Relaxed structures from a DFT study of Cl on Te's site at the intrinsic stacking fault on (111) in ZnTe (F-43m)

They can include metastable forms and reference structures, such as a clean host or a free molecule. Learned potentials proposed many of the starting structures, and made any amorphous part.

A guest at one site (ClTe95Zn96, charge +1), relaxed in r2SCAN:
192
Lattice="12.9704 -7.4884 0 0 14.9769 0 0 0 28.2747" pbc="T T T"
Te 10.819 -3.789 2.621
Te 4.324 0.022 2.612
Te 8.645 -0.026 2.629
Te 12.963 -0.006 2.628
Cl 0.195 0.112 2.554
Te 2.181 3.734 2.612
Te 6.491 3.749 2.629
Te 10.814 3.703 2.611
Te 4.299 7.501 2.629
Te 8.613 7.515 2.611
Te 6.475 11.23 2.628
Te 2.127 11.266 2.621
Zn 8.634 -4.971 3.545
Zn 6.474 -1.257 3.523
Zn 10.814 -1.272 3.522
Zn 2.209 -1.234 3.504
Zn 0.035 2.536 3.507
Zn 4.341 2.506 3.531
Zn 8.63 2.463 3.524
Zn 2.148 6.237 3.523
Zn 6.447 6.244 3.524
Zn 0.012 9.964 3.544
Zn 4.304 10.003 3.521
Zn 10.43 6.023 3.669
Te 12.964 -5.035 6.131
Te 2.12 13.746 6.129
Te 10.797 -1.264 6.16
Te 6.467 -1.248 6.161
Te 4.32 2.495 6.167
Te 8.64 2.488 6.164
Te 12.96 2.475 6.172
Te 2.152 6.227 6.161
Te 6.474 6.24 6.164
Te 10.808 6.241 6.205
Te 4.303 9.984 6.16
Te 8.623 9.988 6.173
Zn 12.96 -2.516 7.031
Zn 4.299 12.484 7.03
Zn 10.78 -6.215 7.059
Zn 8.628 -2.49 7.06
Zn 6.477 1.244 7.059
Zn 10.793 1.23 7.058
Zn 2.166 1.251 7.061
Zn 4.315 4.989 7.059
Zn 8.617 4.976 7.07
Zn 2.156 8.72 7.06
Zn 6.46 8.734 7.058
Zn 0.007 12.445 7.059
Te 8.634 -2.498 9.696
Te 12.96 -2.513 9.674
Te 2.153 1.244 9.692
Te 6.477 1.244 9.696
Te 10.8 1.239 9.694
Te 4.315 4.988 9.696
Te 8.636 4.987 9.701
Te 12.962 4.988 9.691
Te 2.153 8.728 9.696
Te 6.472 8.735 9.694
Te 10.8 8.733 9.691
Te 4.302 12.482 9.674
Zn 10.798 -3.745 10.585
Zn 4.316 -0.006 10.585
Zn 8.637 -0.004 10.591
Zn 12.962 -0.016 10.577
Zn 2.152 3.742 10.585
Zn 6.472 3.738 10.592
Zn 10.801 3.735 10.585
Zn 4.314 7.483 10.591
Zn 8.634 7.488 10.585
Zn 12.963 7.485 10.585
Zn 2.154 11.225 10.585
Zn 6.466 11.234 10.577
Te 10.802 -3.747 13.234
Te 4.316 -0.004 13.235
Te 8.64 -0.002 13.239
Te 12.964 -0.007 13.23
Te 2.154 3.741 13.235
Te 6.478 3.741 13.24
Te 10.803 3.741 13.235
Te 4.317 7.485 13.239
Te 8.64 7.487 13.235
Te 12.963 7.485 13.234
Te 2.156 11.23 13.235
Te 6.475 11.232 13.23
Zn 8.638 -2.5 14.127
Zn 12.963 -2.499 14.132
Zn 2.155 1.245 14.128
Zn 6.477 1.244 14.13
Zn 10.805 1.244 14.128
Zn 4.315 4.989 14.13
Zn 8.641 4.99 14.13
Zn 12.965 4.989 14.128
Zn 2.153 8.732 14.127
Zn 6.479 8.737 14.128
Zn 10.802 8.735 14.128
Zn 4.317 12.478 14.132
Te 8.644 -2.499 16.78
Te 12.967 -2.495 16.785
Te 2.159 1.247 16.782
Te 6.481 1.246 16.783
Te 10.807 1.248 16.781
Te 4.319 4.991 16.783
Te 8.644 4.991 16.784
Te 12.968 4.992 16.782
Te 2.158 8.737 16.78
Te 6.484 8.736 16.781
Te 10.807 8.736 16.782
Te 4.322 12.478 16.785
Zn 10.806 -3.745 17.667
Zn 4.32 -0.002 17.668
Zn 8.645 -0.002 17.663
Zn 12.968 0.003 17.67
Zn 2.158 3.743 17.668
Zn 6.481 3.743 17.666
Zn 10.807 3.744 17.667
Zn 4.32 7.489 17.663
Zn 8.646 7.488 17.667
Zn 12.968 7.488 17.666
Zn 2.159 11.232 17.667
Zn 6.486 11.23 17.67
Te 6.492 -3.747 20.319
Te 10.81 -3.743 20.317
Te 0.001 0.001 20.316
Te 4.323 -0.001 20.317
Te 8.647 0 20.31
Te 2.16 3.745 20.317
Te 6.482 3.743 20.314
Te 10.81 3.747 20.316
Te 0 7.497 20.319
Te 4.323 7.49 20.31
Te 8.649 7.489 20.317
Te 2.163 11.234 20.317
Zn 8.655 -4.995 21.202
Zn 2.161 -1.248 21.193
Zn 6.487 -1.249 21.188
Zn 10.81 -1.245 21.188
Zn -0.001 2.496 21.193
Zn 4.321 2.495 21.193
Zn 8.647 2.496 21.184
Zn 2.162 6.243 21.188
Zn 6.485 6.241 21.184
Zn 10.811 6.243 21.194
Zn 0.001 9.993 21.201
Zn 4.326 9.985 21.188
Te 6.491 -1.249 23.841
Te 10.811 -1.243 23.841
Te 4.323 2.496 23.849
Te 8.649 2.496 23.837
Te 2.164 6.246 23.841
Te 6.486 6.243 23.837
Te 4.329 9.985 23.841
Te 8.663 -4.998 23.861
Te 2.165 -1.246 23.85
Te 0.003 2.499 23.851
Te 10.812 6.243 23.853
Te 0.003 10.002 23.86
Zn 10.827 -6.246 24.742
Zn 4.331 -2.497 24.713
Zn 8.653 -2.495 24.717
Zn 2.161 1.248 24.718
Zn 6.49 1.248 24.712
Zn 10.812 1.253 24.716
Zn 0.003 5 24.713
Zn 4.325 4.997 24.712
Zn 8.645 4.992 24.704
Zn 2.166 8.742 24.716
Zn 6.49 8.737 24.716
Zn 0.004 12.5 24.742
Te 10.829 -6.245 27.422
Te 4.333 -2.499 27.369
Te 8.652 -2.494 27.372
Te 6.498 1.25 27.368
Te 2.188 1.263 27.388
Te 10.813 1.253 27.372
Te 0.002 5.002 27.369
Te 4.331 5.003 27.368
Te 8.637 4.987 27.362
Te 2.166 8.741 27.372
Te 6.491 8.739 27.372
Te 0.006 12.5 27.421
Zn 10.814 -3.728 28.245
Zn 0.045 0.025 28.224
Zn 4.349 -0.007 28.237
Zn 10.793 3.75 28.225
Zn 2.168 3.771 28.237
Zn 8.644 7.473 28.225
Zn 2.178 11.229 28.245
Zn 6.495 -3.743 28.252
Zn 8.654 0.001 28.254
Zn 6.477 3.74 28.254
Zn 0.005 7.497 28.252
Zn 4.328 7.495 28.254

A guest at one site (ClTe95Zn96, charge +1), relaxed in r2SCAN:
192
Lattice="12.9704 -7.4884 0 0 14.9769 0 0 0 28.2747" pbc="T T T"
Te 6.482 -3.741 2.628
Te 10.77 -3.735 2.612
Te 4.278 0.007 2.621
Te 8.625 0.008 2.629
Te 6.488 3.748 2.628
Te 10.827 3.727 2.613
Te 2.201 3.754 2.612
Te 0 7.475 2.629
Te 4.346 7.496 2.629
Te 8.692 7.496 2.621
Te 2.143 11.216 2.612
Cl 0 14.746 2.555
Zn 6.46 -1.247 3.522
Zn 10.788 -1.223 3.524
Zn 4.348 2.491 3.544
Zn 8.645 2.503 3.523
Zn 6.51 6.242 3.522
Zn 10.796 6.185 3.507
Zn 2.183 6.265 3.524
Zn 0 9.959 3.531
Zn 4.326 9.992 3.523
Zn 8.622 9.979 3.544
Zn 2.175 13.674 3.506
Zn 0 2.925 3.668
Te 2.127 -1.227 6.131
Te 10.843 6.261 6.131
Te 8.633 -4.979 6.172
Te 6.476 -1.236 6.16
Te 10.804 -1.244 6.164
Te 0 2.49 6.204
Te 4.337 2.509 6.172
Te 8.655 2.505 6.161
Te 2.166 6.244 6.164
Te 6.494 6.252 6.16
Te 0 9.982 6.167
Te 4.315 9.993 6.161
Zn 4.31 -2.483 7.03
Zn 8.66 5.005 7.031
Zn 8.638 -2.48 7.058
Zn 2.197 1.254 7.059
Zn 6.498 1.255 7.06
Zn 10.808 1.252 7.059
Zn 0 5.02 7.07
Zn 4.333 5.009 7.058
Zn 2.162 8.74 7.059
Zn 6.472 8.744 7.06
Zn 10.774 8.742 7.059
Zn 0 12.469 7.061
Te 10.808 -6.237 9.692
Te 4.313 -2.485 9.674
Te 8.642 -2.49 9.694
Te 2.162 1.251 9.692
Te 6.489 1.254 9.696
Te 10.808 1.251 9.696
Te 0 4.998 9.701
Te 4.328 4.999 9.694
Te 8.657 5.003 9.674
Te 2.162 8.74 9.696
Te 6.481 8.743 9.696
Te 0 12.484 9.693
Zn 6.475 -3.735 10.578
Zn 10.804 -3.739 10.585
Zn 0 0.002 10.585
Zn 4.327 0.004 10.585
Zn 8.648 0.005 10.591
Zn 2.167 3.75 10.585
Zn 10.807 3.748 10.585
Zn 6.495 3.754 10.578
Zn 0 7.497 10.591
Zn 4.323 7.493 10.591
Zn 8.643 7.492 10.585
Zn 2.164 11.236 10.585
Te 6.481 -3.741 13.23
Te 10.808 -3.744 13.235
Te 0 0.001 13.234
Te 4.324 0.001 13.235
Te 8.647 0.001 13.239
Te 2.162 3.745 13.235
Te 6.489 3.747 13.23
Te 10.808 3.747 13.235
Te 0 7.49 13.24
Te 4.323 7.489 13.239
Te 8.646 7.489 13.235
Te 2.162 11.235 13.235
Zn 10.808 -6.24 14.128
Zn 4.323 -2.495 14.132
Zn 8.644 -2.497 14.128
Zn 2.162 1.248 14.128
Zn 6.485 1.251 14.127
Zn 10.808 1.25 14.131
Zn 0 4.992 14.13
Zn 4.326 4.991 14.128
Zn 8.647 4.994 14.132
Zn 2.162 8.739 14.131
Zn 6.485 8.74 14.127
Zn 0 12.481 14.129
Te 8.648 -2.5 16.782
Te 2.162 1.245 16.782
Te 6.484 1.246 16.781
Te 10.809 1.247 16.783
Te 0 4.99 16.784
Te 4.323 4.989 16.782
Te 8.645 4.989 16.786
Te 2.162 8.736 16.783
Te 6.487 8.735 16.781
Te 10.809 8.733 16.782
Te 0 12.478 16.782
Te 4.326 12.478 16.786
Zn 10.809 -3.748 17.667
Zn 4.324 -0.003 17.668
Zn 8.646 -0.003 17.663
Zn 2.162 3.74 17.667
Zn 6.482 3.74 17.67
Zn 10.809 3.743 17.668
Zn 0 7.487 17.666
Zn 4.325 7.486 17.663
Zn 8.647 7.486 17.668
Zn 2.162 11.231 17.668
Zn 6.488 11.228 17.67
Zn 0 14.974 17.666
Te 10.81 -3.752 20.317
Te 4.323 -0.007 20.317
Te 8.646 -0.006 20.31
Te 2.16 3.736 20.317
Te 6.479 3.735 20.319
Te 10.808 3.74 20.317
Te 0 7.486 20.314
Te 4.324 7.483 20.31
Te 8.647 7.481 20.317
Te 2.163 11.228 20.317
Te 6.492 11.223 20.319
Te 0 14.97 20.316
Zn 6.487 -1.256 21.188
Zn 10.808 -1.253 21.185
Zn 0 2.487 21.193
Zn 4.317 2.485 21.202
Zn 8.645 2.489 21.188
Zn 2.162 6.235 21.185
Zn 6.484 6.232 21.188
Zn 10.809 6.235 21.193
Zn 0 9.981 21.193
Zn 4.326 9.978 21.188
Zn 8.654 9.974 21.202
Zn 2.161 13.724 21.193
Te 6.488 -1.259 23.842
Te 10.807 -1.256 23.838
Te 8.643 2.486 23.842
Te 2.163 6.233 23.838
Te 6.482 6.229 23.842
Te 0 9.979 23.849
Te 4.327 9.974 23.842
Te 0 2.486 23.852
Te 4.31 2.479 23.861
Te 10.808 6.231 23.851
Te 8.66 9.967 23.861
Te 2.162 13.719 23.851
Zn 8.65 -2.507 24.716
Zn 2.147 1.23 24.742
Zn 6.483 1.236 24.717
Zn 10.806 1.239 24.713
Zn 0 4.989 24.704
Zn 4.321 4.982 24.716
Zn 8.642 4.98 24.713
Zn 2.165 8.728 24.713
Zn 6.488 8.725 24.717
Zn 10.824 8.718 24.742
Zn 0 12.476 24.719
Zn 4.329 12.469 24.713
Te 8.648 -2.508 27.372
Te 2.148 1.228 27.421
Te 6.484 1.236 27.372
Te 10.804 1.231 27.368
Te 0 4.998 27.362
Te 4.322 4.98 27.372
Te 8.64 4.98 27.369
Te 2.167 8.72 27.368
Te 6.486 8.725 27.372
Te 10.823 8.716 27.421
Te 0 12.445 27.389
Te 4.331 12.468 27.369
Zn 10.821 -3.739 28.225
Zn 4.335 -0.018 28.245
Zn 2.15 3.75 28.225
Zn 10.789 3.72 28.237
Zn 8.636 7.47 28.245
Zn 2.181 11.209 28.237
Zn 0 14.921 28.223
Zn 8.644 -0.012 28.254
Zn 6.481 3.73 28.252
Zn 0 7.492 28.254
Zn 4.326 7.476 28.254
Zn 6.49 11.218 28.252

A guest at one site (ClTe95Zn96, charge +1), relaxed in r2SCAN:
192
Lattice="12.9704 -7.4884 0 0 14.9769 0 0 0 28.2747" pbc="T T T"
Zn 4.341 -0.009 0.036
Zn 2.162 3.766 0.036
Zn 12.951 7.478 0.036
Te 10.802 -3.74 2.632
Te 0.021 0.013 2.646
Te 4.303 0.012 2.645
Te 8.642 0.006 2.625
Te 12.968 -0.007 2.625
Te 2.162 3.72 2.645
Te 6.492 3.749 2.632
Te 10.816 3.746 2.625
Te 4.326 7.482 2.625
Te 8.652 7.494 2.625
Te 2.162 11.225 2.632
Te 6.478 11.235 2.625
Zn 8.64 -4.989 3.519
Zn 12.951 -4.981 3.538
Zn 6.487 -1.248 3.511
Zn 10.803 -1.243 3.519
Zn 4.343 2.507 3.538
Zn 8.654 2.499 3.519
Zn 2.162 6.242 3.511
Zn 6.491 6.245 3.519
Zn 10.807 6.24 3.511
Zn -0.001 9.978 3.519
Zn 4.325 9.978 3.519
Zn 2.162 13.707 3.538
Te 8.644 -4.99 6.158
Te 12.968 -4.991 6.169
Te 6.481 -1.245 6.151
Te 10.806 -1.246 6.157
Te 4.326 2.498 6.169
Te 8.65 2.498 6.158
Te 2.162 6.236 6.151
Te 6.488 6.242 6.158
Te 10.813 6.243 6.151
Te 0 9.982 6.158
Te 4.324 9.982 6.157
Te 2.162 13.727 6.169
Zn 8.644 -2.494 7.041
Zn 12.968 -2.49 7.046
Zn 2.162 1.249 7.048
Zn 6.491 1.248 7.046
Zn 10.809 1.248 7.046
Zn 4.326 4.998 7.046
Zn 8.651 4.995 7.041
Zn 12.967 4.988 7.046
Zn 2.162 8.733 7.041
Zn 6.485 8.737 7.046
Zn 10.803 8.736 7.046
Zn 4.327 12.476 7.046
Te 10.808 -6.24 9.686
Te 4.325 -2.497 9.686
Te 8.646 -2.495 9.683
Te 2.162 1.248 9.688
Te 6.487 1.248 9.686
Te 10.809 1.248 9.687
Te 0 4.994 9.686
Te 4.324 4.994 9.686
Te 8.649 4.994 9.683
Te 2.162 8.735 9.683
Te 6.485 8.737 9.687
Te -0.001 12.48 9.686
Zn 6.486 -3.744 10.574
Zn 10.808 -3.743 10.571
Zn -0.001 0 10.573
Zn 4.325 0 10.573
Zn 8.648 0 10.574
Zn 2.162 3.746 10.573
Zn 6.487 3.745 10.571
Zn 10.808 3.744 10.574
Zn 0 7.49 10.574
Zn 4.324 7.49 10.574
Zn 8.646 7.488 10.574
Zn 2.162 11.232 10.571
Te 6.486 -3.744 13.228
Te 10.809 -3.744 13.227
Te 0 0 13.228
Te 4.324 0 13.228
Te 8.647 0 13.228
Te 2.162 3.745 13.228
Te 6.485 3.745 13.227
Te 10.808 3.745 13.228
Te 0 7.489 13.228
Te 4.323 7.489 13.228
Te 8.647 7.488 13.228
Te 2.162 11.233 13.227
Zn 10.808 -6.24 14.115
Zn 4.323 -2.496 14.115
Zn 8.647 -2.496 14.115
Zn 2.162 1.248 14.114
Zn 6.485 1.249 14.115
Zn 10.809 1.248 14.114
Zn 0 4.993 14.115
Zn 4.324 4.993 14.115
Zn 8.647 4.992 14.115
Zn 2.162 8.737 14.115
Zn 6.485 8.737 14.114
Zn 0 12.481 14.115
Te 10.808 -6.24 16.774
Te 4.324 -2.496 16.774
Te 8.647 -2.496 16.774
Te 2.162 1.249 16.773
Te 6.486 1.248 16.774
Te 10.809 1.249 16.772
Te 0 4.994 16.774
Te 4.324 4.994 16.774
Te 8.647 4.993 16.774
Te 2.162 8.737 16.774
Te 6.486 8.737 16.772
Te 0 12.481 16.774
Zn 10.809 -3.743 17.65
Zn 0 0.001 17.649
Zn 4.324 0.001 17.649
Zn 2.162 3.745 17.649
Zn 6.486 3.745 17.65
Zn 2.162 11.233 17.65
Zn 6.486 -3.745 17.652
Zn 8.649 0.001 17.652
Zn 10.808 3.743 17.652
Zn 0 7.49 17.652
Zn 4.325 7.49 17.652
Zn 8.646 7.489 17.652
Te 12.969 -7.489 20.305
Te 6.487 -3.746 20.305
Te 10.804 -3.741 20.304
Te 4.325 0 20.305
Te 8.65 0 20.305
Te 2.162 3.746 20.305
Te 6.491 3.748 20.304
Te 10.807 3.742 20.305
Te -0.001 7.492 20.305
Te 4.325 7.492 20.305
Te 8.644 7.489 20.305
Te 2.162 11.227 20.304
Zn 12.964 -4.988 21.158
Zn 6.491 -1.251 21.171
Zn 10.812 -1.246 21.184
Zn 4.331 2.501 21.158
Zn 8.647 2.493 21.184
Zn 12.967 2.498 21.184
Zn 2.162 6.247 21.171
Zn 6.482 6.243 21.184
Zn 10.804 6.238 21.171
Zn 4.327 9.987 21.184
Zn 8.647 9.981 21.184
Zn 2.162 13.721 21.158
Te 12.935 -4.971 23.836
Te 6.499 -1.256 23.828
Te 10.812 -1.246 23.841
Te 4.359 2.517 23.836
Te 8.647 2.493 23.84
Te 12.968 2.499 23.841
Te 6.482 6.242 23.84
Te 10.795 6.233 23.828
Te 2.162 6.257 23.828
Te 4.326 9.987 23.841
Te 8.647 9.982 23.841
Te 2.162 13.688 23.837
Zn 2.162 1.249 24.288
Zn 4.358 -2.501 24.719
Zn 8.659 -2.502 24.725
Zn 6.507 1.221 24.719
Zn 10.809 1.249 24.729
Zn 0.013 5.025 24.719
Zn 4.311 5.025 24.719
Zn 8.636 4.986 24.725
Zn 12.936 4.988 24.718
Zn 6.485 8.737 24.729
Zn 10.787 8.71 24.718
Zn 2.162 8.75 24.725
Te 10.851 -6.227 27.365
Te 4.291 -2.466 27.366
Te 8.639 -2.491 27.371
Te 10.809 1.249 27.376
Te 6.443 1.262 27.366
Te 0.01 4.95 27.366
Te 4.314 4.95 27.365
Te 8.655 4.998 27.371
Te 2.162 8.727 27.371
Te 6.485 8.737 27.376
Te 0.032 12.511 27.365
Cl 2.162 1.248 27.599
Zn 6.471 -3.732 28.261
Zn 10.793 -3.735 28.271
Zn 8.629 0.007 28.261
Zn 6.501 3.754 28.271
Zn 10.823 3.757 28.261
Zn 0.004 7.471 28.261
Zn 4.32 7.471 28.261
Zn 8.665 7.495 28.261
Zn 2.162 11.215 28.271

A guest at one site (ClTe95Zn96, charge +1), relaxed in r2SCAN:
192
Lattice="12.9704 -7.4884 0 0 14.9769 0 0 0 28.2747" pbc="T T T"
Zn 10.796 -3.723 0.014
Zn 6.502 3.754 0.001
Zn 2.174 11.211 0.014
Zn 12.595 7.272 0.137
Te 10.785 -3.741 2.642
Te 4.282 0.017 2.599
Te 8.63 0 2.63
Te 12.959 -0.017 2.629
Te 2.156 3.701 2.6
Te 6.482 3.743 2.636
Te 10.802 3.736 2.634
Te 4.315 7.474 2.631
Te 8.636 7.488 2.634
Te 2.152 11.211 2.642
Te 6.465 11.232 2.629
Te 0 0 2.674
Zn 12.943 -4.967 3.528
Zn 6.462 -1.245 3.499
Zn 10.79 -1.243 3.529
Zn 4.328 2.499 3.53
Zn 8.639 2.491 3.529
Zn 12.956 2.477 3.528
Zn 2.152 6.219 3.499
Zn 6.477 6.237 3.529
Zn 10.78 6.224 3.539
Zn 4.318 9.967 3.529
Zn 8.623 9.982 3.528
Zn 2.169 13.693 3.528
Te 6.465 -1.247 6.143
Te 2.152 6.223 6.143
Te 12.962 -4.996 6.162
Te 10.796 -1.25 6.166
Te 4.315 2.492 6.162
Te 8.639 2.492 6.167
Te 12.962 2.486 6.165
Te 6.477 6.236 6.167
Te 10.799 6.235 6.171
Te 4.315 9.975 6.166
Te 8.634 9.983 6.165
Te 2.154 13.724 6.162
Zn 8.628 -2.494 7.042
Zn 12.96 -2.497 7.049
Zn 2.155 1.244 7.05
Zn 6.478 1.242 7.049
Zn 4.314 4.99 7.049
Zn 12.963 4.982 7.05
Zn 2.154 8.72 7.042
Zn 10.796 8.735 7.05
Zn 4.317 12.473 7.049
Zn 10.799 1.244 7.057
Zn 8.635 4.985 7.056
Zn 6.476 8.731 7.057
Te 8.636 -2.497 9.685
Te 12.964 -2.499 9.69
Te 2.155 1.245 9.69
Te 6.478 1.244 9.69
Te 10.802 1.244 9.696
Te 4.316 4.989 9.69
Te 8.64 4.989 9.696
Te 12.965 4.988 9.69
Te 2.155 8.728 9.685
Te 6.479 8.733 9.696
Te 10.802 8.734 9.69
Te 4.317 12.477 9.69
Zn 10.8 -3.745 10.576
Zn 4.317 -0.004 10.58
Zn 8.639 -0.004 10.582
Zn 12.965 -0.004 10.582
Zn 2.155 3.741 10.58
Zn 6.478 3.74 10.58
Zn 10.804 3.741 10.582
Zn 4.316 7.484 10.582
Zn 8.642 7.486 10.582
Zn 12.964 7.485 10.579
Zn 2.156 11.225 10.576
Zn 6.479 11.231 10.582
Te 10.805 -3.745 13.232
Te 4.32 -0.002 13.235
Te 8.643 -0.003 13.236
Te 12.969 -0.002 13.236
Te 2.158 3.742 13.235
Te 6.48 3.742 13.235
Te 10.806 3.743 13.236
Te 4.319 7.486 13.236
Te 8.645 7.487 13.236
Te 12.967 7.487 13.234
Te 2.159 11.231 13.232
Te 6.483 11.233 13.236
Zn 10.807 -6.24 14.125
Zn 8.646 -2.499 14.128
Zn 12.967 -2.499 14.125
Zn 2.158 1.246 14.124
Zn 6.481 1.246 14.126
Zn 10.806 1.246 14.122
Zn 4.319 4.99 14.126
Zn 8.642 4.99 14.124
Zn 2.159 8.738 14.128
Zn 6.482 8.735 14.122
Zn -0.001 12.48 14.125
Zn 4.319 12.479 14.125
Te 10.811 -6.24 16.784
Te 4.325 -2.495 16.783
Te 8.654 -2.5 16.787
Te 2.162 1.249 16.783
Te 6.485 1.247 16.784
Te 10.809 1.248 16.779
Te 0.001 4.993 16.783
Te 4.322 4.993 16.784
Te 8.644 4.991 16.782
Te 2.162 8.744 16.787
Te 6.485 8.737 16.779
Te 0.001 12.483 16.784
Zn 6.488 -3.744 17.66
Zn 10.816 -3.747 17.673
Zn 0.003 0.002 17.665
Zn 4.323 0 17.664
Zn 8.649 -0.001 17.66
Zn 2.161 3.744 17.664
Zn 6.483 3.743 17.664
Zn 10.809 3.744 17.656
Zn 0.001 7.491 17.66
Zn 4.323 7.491 17.66
Zn 8.647 7.489 17.656
Zn 2.163 11.241 17.673
Te 6.491 -3.744 20.311
Te 10.825 -3.75 20.33
Te 0.004 0.002 20.322
Te 4.327 0.002 20.32
Te 8.653 -0.001 20.312
Te 2.165 3.747 20.32
Te 6.485 3.744 20.319
Te 10.811 3.744 20.307
Te 0.003 7.494 20.311
Te 4.325 7.494 20.312
Te 8.648 7.491 20.307
Te 2.165 11.25 20.33
Zn 8.652 -4.992 21.185
Zn 2.165 -1.229 21.211
Zn 6.493 -1.249 21.183
Zn 10.815 -1.247 21.186
Zn 0.018 2.49 21.211
Zn 4.322 2.496 21.188
Zn 8.651 2.496 21.182
Zn 2.164 6.248 21.183
Zn 6.487 6.244 21.182
Zn 10.806 6.239 21.174
Zn 0.003 9.989 21.185
Zn 4.328 9.99 21.186
Te 8.653 -4.99 23.841
Te 6.494 -1.251 23.839
Te 10.814 -1.246 23.842
Te 8.659 2.498 23.837
Te 2.164 6.25 23.839
Te 10.799 6.235 23.831
Te 6.492 6.25 23.838
Te 0.005 9.989 23.841
Te 4.328 9.988 23.842
Te 2.167 -1.229 23.891
Te 0.019 2.491 23.891
Te 4.349 2.511 23.858
Zn 4.34 -2.5 24.715
Zn 8.657 -2.496 24.721
Zn 6.511 1.241 24.707
Zn 10.816 1.249 24.724
Zn 2.205 1.273 24.692
Zn 0.005 5.009 24.715
Zn 4.329 5.018 24.707
Zn 8.639 4.988 24.724
Zn 12.955 4.997 24.695
Zn 2.167 8.745 24.721
Zn 6.489 8.742 24.724
Zn 10.805 8.721 24.695
Cl 2.355 1.36 27.3
Te 10.776 -6.214 27.356
Te 4.289 -2.463 27.365
Te 8.637 -2.498 27.372
Te 10.808 1.222 27.374
Te 6.485 1.27 27.357
Te 0.011 4.946 27.365
Te 4.342 4.981 27.357
Te 8.653 4.996 27.374
Te 2.155 8.73 27.372
Te 6.462 8.749 27.374
Te 0.006 12.44 27.356
Zn 4.372 0.013 28.25
Zn 6.466 -3.726 28.266
Zn 8.636 -0.008 28.267
Zn 10.792 3.711 28.268
Zn 2.197 3.78 28.25
Zn 0.006 7.463 28.266
Zn 4.311 7.484 28.267
Zn 8.609 7.491 28.268
